Relaxed surfaces of KLaTi2O6 (Cmcm)

Miller indices refer to the conventional cell with roughly a = 3.8 Å, b = 34.4 Å, c = 3.8 Å. A slab's termination, or an adsorbate's site, needn't be the most stable one. Unless it was free, the lattice is the bulk crystal's, which may come from another functional.

A (010) slab (2 K, 2 La, 12 O and 4 Ti atoms), relaxed in r2SCAN with the first 10 atoms held:
20
Lattice="3.8689 0 0 0 3.8776 0 0 0 30.2132" pbc="T T F"
La 2.902 0 11.888
O 0.967 1.939 12.085
O 0.967 0 13.745
Ti 0.967 1.939 13.945
O 2.902 1.939 14.17
O 0.967 1.939 16.043
Ti 2.902 1.939 16.268
O 2.902 0 16.468
O 2.902 1.939 18.128
La 0.967 0 18.325
K 2.902 0 7.832
O 0.967 1.939 8.064
Ti 0.967 1.939 9.799
O 0.967 0 10.185
O 2.902 1.939 10.231
O 2.902 0 20.028
O 0.967 1.939 19.982
Ti 2.902 1.939 20.415
O 2.902 1.939 22.149
K 0.967 0 22.381

A (112) slab (12 K, 12 La, 72 O and 24 Ti atoms), relaxed in r2SCAN with the first 44 atoms held:
120
Lattice="8.6666 0 0 1.7349 17.1085 0 0 0 25.9268" pbc="T T F"
K 3.902 9.831 11.072
O 8.235 12.196 11.192
La 3.902 13.894 11.278
O 8.235 15.749 11.372
O 2.167 1.359 11.509
La 6.5 3.214 11.603
O 2.167 4.912 11.689
K 6.5 7.277 11.809
O 6.5 10.03 11.948
Ti 6.5 11.767 12.036
O 2.167 12.199 12.058
O 6.5 14.047 12.152
Ti 6.5 15.905 12.246
O 2.167 16.129 12.257
O 4.765 0.892 12.352
Ti 0.432 1.116 12.364
O 0.432 2.974 12.458
O 4.765 4.822 12.551
Ti 9.098 5.254 12.573
O 9.098 6.991 12.661
K 9.098 9.744 12.801
O 4.765 12.109 12.92
La 9.098 13.807 13.006
O 4.765 15.661 13.1
O 7.364 1.272 13.238
La 3.03 3.126 13.332
O 7.364 4.824 13.418
K 3.03 7.19 13.538
O 3.03 9.942 13.677
Ti 3.03 11.679 13.765
O 7.364 12.111 13.787
O 3.03 13.96 13.881
Ti 3.03 15.817 13.975
O 7.364 16.042 13.986
O 1.295 0.804 14.081
Ti 5.629 1.029 14.092
O 5.629 2.886 14.186
O 1.295 4.735 14.28
Ti 5.629 5.167 14.302
O 5.629 6.904 14.39
K 5.629 9.656 14.529
O 1.295 12.021 14.649
La 5.629 13.719 14.735
O 9.962 15.574 14.829
O 6.209 1.404 7.171
O 4.025 12.856 7.186
O 0.386 1.698 7.931
La 2.165 13.942 7.939
O 6.251 15.215 7.992
O 8.365 4.772 8.106
La 4.924 3.008 8.226
K 4.761 7.587 8.241
Ti 7.484 1.028 8.357
O 4.854 10.158 8.4
Ti 4.561 11.858 8.58
O 9.094 12.555 8.661
O 9.293 16.164 8.747
Ti 5.103 16.277 8.719
O 3.507 1.077 8.838
O 2.981 4.573 9.054
K 7.465 9.988 9.088
O 3.575 15.396 9.071
O 7.332 7.371 9.177
Ti 7.325 5.613 9.257
O 6.757 2.399 9.444
La 1.005 3.351 9.422
O 3.029 12.262 9.536
O 5.595 4.977 9.57
La 7.537 14.049 9.597
K 1.277 7.432 10.001
O 5.691 12.505 10.024
O 1.256 10.106 10.224
Ti 1.255 11.825 10.324
O 1.526 14.246 10.438
O 5.716 16.231 10.485
O 8.408 0.852 10.593
O 3.818 6.958 10.637
Ti 9.831 16.1 10.566
O 4.253 2.894 10.691
Ti 3.769 5.211 10.685
Ti 3.724 1.169 10.767
O 8.169 4.953 10.791
O 3.896 1.165 14.882
La 8.331 3.087 14.927
O 3.907 4.707 15.051
K 8.26 7.064 15.438
O 8.208 13.852 15.437
O 3.93 12.024 15.494
O 8.202 9.864 15.55
O 2.171 2.823 15.696
Ti 8.283 11.632 15.672
O 3.945 16.04 15.669
Ti 2.187 1.023 15.825
Ti 8.294 15.598 15.775
O 6.415 0.781 15.853
O 6.472 4.535 16.082
Ti 2.229 5.054 16.205
O 2.204 6.796 16.177
K 2.15 9.504 16.46
O 6.451 12.004 16.492
O 6.443 15.328 16.545
O 0.368 1.192 16.632
La 4.579 2.918 16.718
O 9.073 4.569 16.879
La 2.197 13.368 16.885
Ti 4.788 11.329 17.04
O 4.905 9.586 17.123
O 9.208 11.828 17.236
Ti 7.48 0.812 17.329
Ti 4.907 15.934 17.271
O 3.109 0.712 17.439
K 4.735 6.867 17.463
O 9.062 16.087 17.467
O 3.319 4.54 17.579
Ti 7.449 4.41 17.692
O 6.844 2.504 17.991
O 3.874 14.774 18.021
O 3.519 11.957 18.111
K 7.531 9.969 18.247
O 6.962 5.75 18.584

A (110) slab (6 K, 6 La, 36 O and 12 Ti atoms), relaxed in r2SCAN with the first 22 atoms held:
60
Lattice="3.8689 0 0 0 17.1962 0 0 0 26.8916" pbc="T T F"
O 2.902 15.625 11.366
O 0.967 1.134 11.673
La 2.902 2.979 11.882
O 0.967 4.668 12.074
K 2.902 7.022 12.341
O 2.902 9.76 12.652
Ti 2.902 11.488 12.848
O 0.967 11.918 12.896
O 2.902 13.757 13.105
Ti 2.902 15.605 13.315
O 0.967 15.828 13.34
O 2.902 0.493 13.551
Ti 0.967 0.717 13.577
O 0.967 2.565 13.786
O 2.902 4.404 13.995
Ti 0.967 4.834 14.044
O 0.967 6.562 14.24
K 0.967 9.3 14.551
O 2.902 11.654 14.818
La 0.967 13.343 15.009
O 2.902 15.188 15.219
O 0.967 0.697 15.526
O 0.967 1.874 7.848
La 2.902 3.394 8.191
O 0.967 4.993 8.184
K 2.902 7.462 8.408
O 2.902 10.254 8.769
O 0.967 12.316 9.034
Ti 2.902 11.939 9.059
O 2.902 14.278 9.193
O 0.967 16.342 9.402
O 2.902 0.948 9.568
Ti 0.967 1.187 9.569
Ti 2.902 16 9.622
O 0.967 3.029 10.045
O 2.902 4.866 10.134
Ti 0.967 5.267 10.103
O 0.967 7.023 10.25
K 0.967 9.717 10.623
O 2.902 12.099 10.93
La 0.967 13.729 11.064
La 2.902 2.593 15.828
O 0.967 4.222 15.962
K 2.902 6.605 16.269
O 2.902 9.299 16.641
Ti 2.902 11.055 16.788
O 0.967 11.456 16.758
O 2.902 13.293 16.847
Ti 0.967 0.322 17.269
Ti 2.902 15.135 17.323
O 0.967 15.374 17.323
O 2.902 17.176 17.49
O 0.967 2.044 17.699
Ti 0.967 4.383 17.832
O 2.902 4.006 17.858
O 0.967 6.068 18.122
K 0.967 8.86 18.484
O 2.902 11.328 18.707
La 0.967 12.928 18.701
O 2.902 14.448 19.043

A (001) slab (6 K, 6 La, 36 O and 12 Ti atoms), relaxed in r2SCAN with the first 20 atoms held:
60
Lattice="3.8776 0 0 -1.9388 17.0866 0 0 0 25.3123" pbc="T T F"
Ti 0 1.161 11.689
O 1.939 1.361 11.689
O 0 3.021 11.689
O 1.939 4.918 11.689
Ti 0 5.305 11.689
O 0 7.044 11.689
K 0 9.8 11.689
O 1.939 12.214 11.689
La 0 13.868 11.689
O 1.939 16.15 11.689
O 0 0.937 13.623
La 1.939 3.218 13.623
O 0 4.872 13.623
K 1.939 7.287 13.623
O 1.939 10.043 13.623
Ti 1.939 11.782 13.623
O 0 12.168 13.623
O 1.939 14.065 13.623
O 0 15.725 13.623
Ti 1.939 15.925 13.623
O 1.939 1.034 7.508
K 0 9.771 7.746
Ti 0 1.067 7.829
O 1.939 4.903 7.759
O 0 7.006 7.826
O 1.939 12.49 7.79
Ti 0 5.297 7.915
O 1.939 15.954 7.855
La 0 13.986 8.044
O 0 2.865 8.098
O 1.939 10.092 9.556
O 0 0.858 9.702
La 1.939 3.204 9.659
O 0 4.953 9.739
K 1.939 7.302 9.716
Ti 1.939 11.851 9.656
O 0 12.199 9.71
Ti 1.939 15.921 9.718
O 0 15.663 9.79
O 1.939 14.044 9.867
O 0 3.043 15.445
O 1.939 1.423 15.522
Ti 0 1.166 15.594
O 1.939 4.888 15.603
K 0 9.785 15.597
O 1.939 12.134 15.573
O 1.939 16.229 15.61
Ti 0 5.236 15.656
La 0 13.883 15.654
O 0 6.994 15.757
O 1.939 14.222 17.214
La 1.939 3.1 17.268
Ti 1.939 11.79 17.397
O 0 1.133 17.457
O 0 4.596 17.522
O 1.939 10.08 17.486
Ti 1.939 16.019 17.483
K 1.939 7.315 17.566
O 0 12.183 17.554
O 0 16.052 17.804

A (221) slab (12 K, 12 La, 72 O and 24 Ti atoms), relaxed in r2SCAN with the first 45 atoms held:
120
Lattice="8.6551 0 0 0.8686 17.1743 0 0 0 25.7889" pbc="T T F"
O 6.929 16.374 11.039
K 8.659 7.468 11.071
O 4.331 5.066 11.315
La 2.602 14.104 11.269
O 6.929 12.458 11.436
La 8.659 3.42 11.482
O 4.331 1.151 11.712
K 2.602 10.056 11.68
O 0.872 16.039 11.944
Ti 5.2 16.237 11.924
O 2.602 7.314 11.958
Ti 2.602 5.584 12.133
O 5.2 14.387 12.111
O 6.929 5.199 12.172
Ti 5.2 12.115 12.342
O 0.872 12.5 12.303
O 2.602 3.312 12.364
O 6.929 1.66 12.531
O 5.2 10.385 12.517
Ti 2.602 1.462 12.551
K 5.2 7.643 12.795
O 3.471 16.549 12.763
O 0.872 5.241 13.039
La 7.798 14.279 12.993
La 5.2 3.595 13.206
O 3.471 12.633 13.16
O 0.872 1.325 13.436
K 7.798 10.231 13.404
Ti 1.741 16.412 13.648
O 7.798 7.489 13.682
O 6.069 16.214 13.668
O 1.741 14.562 13.836
O 3.471 5.374 13.897
Ti 7.798 5.759 13.858
O 6.069 12.675 14.027
O 7.798 3.487 14.088
Ti 1.741 12.29 14.066
O 1.741 10.56 14.242
Ti 7.798 1.637 14.276
O 3.471 1.835 14.256
K 1.741 7.818 14.52
O 8.667 16.724 14.488
La 4.339 14.454 14.718
O 6.069 5.416 14.764
O 8.667 12.808 14.885
O 2.85 14.906 7.234
O 2.286 4.692 7.908
La 0.727 14.008 7.95
O 2.261 0.724 8.042
O 4.813 12.581 7.979
K 0.911 9.668 8.217
La 6.742 3.11 8.293
Ti 3.322 16.106 8.412
O 1.029 7.163 8.601
O 7.749 15.416 8.557
O 0.416 2.777 8.711
K 3.717 7.201 8.692
O 5.192 4.704 8.768
Ti 0.923 5.446 8.795
O 7.908 12.301 8.802
O 3.53 9.994 8.861
Ti 3.601 11.743 8.966
O 5.15 1.667 9.149
Ti 0.86 1.127 9.215
O 1.691 16.109 9.286
O 7.769 5.018 9.38
O 1.91 12.514 9.359
La 3.363 3.431 9.517
La 6.091 13.814 9.463
O 7.689 0.801 9.788
K 6.097 9.793 9.884
O 4.327 15.538 9.866
O 5.991 7.17 10.228
Ti 8.579 16.039 10.23
Ti 6.039 5.452 10.383
O 8.825 14.167 10.442
O 1.657 4.994 10.461
O 6.416 3.155 10.635
O 8.718 10.278 10.644
Ti 8.601 12.02 10.567
O 4.312 12.305 10.578
O 1.69 1.541 10.733
Ti 6.015 1.314 10.799
La 1.978 3.721 14.817
O 6.122 1.465 15.183
K 4.412 10.401 15.275
O 6.976 14.745 15.469
O 2.617 16.343 15.5
O 4.563 3.678 15.603
O 4.306 7.686 15.559
O 8.644 5.583 15.742
Ti 4.456 5.934 15.748
Ti 6.961 16.604 15.66
O 2.585 12.92 15.807
O 7.04 10.666 16.001
Ti 7.022 12.418 15.961
O 8.703 2.067 16.062
Ti 4.455 1.936 16.257
K 7.04 7.943 16.45
La 9.215 14.62 16.534
O 5.105 17.013 16.496
O 2.657 5.498 16.556
O 5.178 12.892 16.563
La 6.762 3.971 16.707
O 2.614 2.351 16.836
O 7.989 16.542 17.042
Ti 3.381 16.579 17.118
Ti 1.011 5.631 17.285
O 5.447 5.829 17.286
Ti 3.574 12.928 17.386
O 8.031 12.92 17.402
Ti 1.014 2.126 17.545
O 5.429 2.301 17.638
K 0.711 10.689 17.559
O 3.201 14.846 17.688
O 0.449 3.909 18.045
O 0.865 7.197 17.992
O 1.4 0.413 18.171
O 3.121 11.527 18.239
K 3.563 7.589 18.332

A (112) slab (12 K, 12 La, 72 O and 24 Ti atoms), relaxed in r2SCAN with the first 46 atoms held:
120
Lattice="8.6666 0 0 1.7349 17.1085 0 0 0 25.875" pbc="T T F"
O 8.235 12.196 10.96
La 3.902 13.894 11.046
O 8.235 15.749 11.14
O 2.167 1.359 11.278
La 6.5 3.214 11.372
O 2.167 4.912 11.458
K 6.5 7.277 11.577
O 6.5 10.03 11.717
Ti 6.5 11.767 11.805
O 2.167 12.199 11.827
O 6.5 14.047 11.92
Ti 6.5 15.905 12.014
O 2.167 16.129 12.026
O 4.765 0.892 12.121
Ti 0.432 1.116 12.132
O 0.432 2.974 12.226
O 4.765 4.822 12.32
Ti 9.098 5.254 12.341
O 9.098 6.991 12.429
K 9.098 9.744 12.569
O 4.765 12.109 12.689
La 9.098 13.807 12.775
O 4.765 15.661 12.869
O 7.364 1.272 13.006
La 3.03 3.126 13.1
O 7.364 4.824 13.186
K 3.03 7.19 13.306
O 3.03 9.942 13.446
Ti 3.03 11.679 13.534
O 7.364 12.111 13.555
O 3.03 13.96 13.649
Ti 3.03 15.817 13.743
O 1.295 0.804 13.849
O 7.364 16.042 13.755
Ti 5.629 1.029 13.861
O 5.629 2.886 13.955
O 1.295 4.735 14.048
Ti 5.629 5.167 14.07
O 5.629 6.904 14.158
K 5.629 9.656 14.298
O 1.295 12.021 14.417
La 5.629 13.719 14.504
O 9.962 15.574 14.597
O 3.894 1.184 14.735
La 8.227 3.039 14.829
O 3.894 4.737 14.915
O 6.104 1.404 6.977
O 0.327 1.679 7.708
O 5.14 10.89 7.675
O 8.299 4.832 7.879
La 4.854 2.986 7.999
K 4.831 8.079 8.002
O 5.306 14.375 8.113
Ti 7.405 1.042 8.154
Ti 4.749 12.387 8.408
O 8.927 12.425 8.484
O 3.417 0.879 8.594
Ti 4.726 16.1 8.639
O 8.986 16.263 8.643
O 2.919 4.548 8.813
K 7.527 10.143 8.781
O 7.227 7.415 8.941
Ti 7.247 5.649 9.029
O 6.78 2.498 9.18
La 0.894 3.331 9.175
O 3.143 12.359 9.203
La 7.682 14.051 9.336
O 3.171 15.853 9.307
O 5.532 4.973 9.365
K 1.208 7.493 9.713
O 1.33 10.165 9.919
Ti 1.284 11.919 9.925
O 5.702 12.379 9.994
Ti 9.916 16.061 10.249
O 3.759 6.994 10.297
O 5.67 16.148 10.253
O 8.369 0.885 10.396
O 4.262 2.812 10.391
Ti 3.727 5.243 10.366
O 10.055 14.177 10.365
Ti 3.691 1.103 10.492
O 8.119 5.002 10.568
K 3.826 9.925 10.806
K 8.303 7.008 15.069
O 4.01 11.932 15.307
Ti 8.437 15.83 15.383
O 2.074 2.757 15.51
Ti 8.402 11.691 15.509
O 7.867 14.121 15.484
O 3.76 16.049 15.479
O 6.459 0.786 15.622
Ti 2.212 0.872 15.626
O 8.369 9.94 15.578
O 6.427 4.554 15.881
Ti 2.178 5.014 15.95
O 2.132 6.768 15.956
K 2.254 9.441 16.162
La 4.447 2.883 16.539
O 6.597 11.96 16.511
O 0.291 1.081 16.569
O 8.986 4.575 16.672
La 2.568 13.602 16.7
O 5.349 14.435 16.695
Ti 4.881 11.284 16.846
O 4.902 9.518 16.934
K 4.601 6.79 17.094
O 9.21 12.386 17.062
O 3.142 0.67 17.232
Ti 7.403 0.833 17.236
O 8.712 16.055 17.281
O 3.201 4.509 17.391
Ti 7.379 4.546 17.467
Ti 4.724 15.891 17.721
O 6.822 2.558 17.762
K 7.298 8.855 17.873
La 7.275 13.947 17.876
O 3.83 12.102 17.996
O 6.988 6.043 18.2
O 3.135 15.254 18.167
O 6.024 15.529 18.898
